Relaxed crystal structures

CuGeAsTe (I212121), relaxed in r2SCAN+rVV10:
{"group": "I2_12_12_1", "cell": {"a": 5.767, "b": 5.755, "c": 11.554}, "sites": [["Cu", "4c", 0, 0.25, 0.137], ["Ge", "4c", 0, 0.25, 0.6432], ["As", "4a", 0.2315, 0, 0.25], ["Te", "4b", 0.25, 0.4901, 0]]}

GeSiTe3 (P-1), relaxed in r2SCAN+rVV10:
{"group": "P-1", "cell": {"a": 8.17, "b": 7.434, "c": 6.864, "alpha": 91.56, "beta": 87.41, "gamma": 122.9}, "sites": [["Ge", "2i", 0.4804, 0.698, 0.9409], ["Si", "2i", 0.2009, 0.6953, 0.0599], ["Te", "2i", 0.6346, 0.6571, 0.247], ["Te", "2i", -0.0085, 0.3422, 0.2333], ["Te", "2i", 0.2994, 0.9916, 0.3004]]}
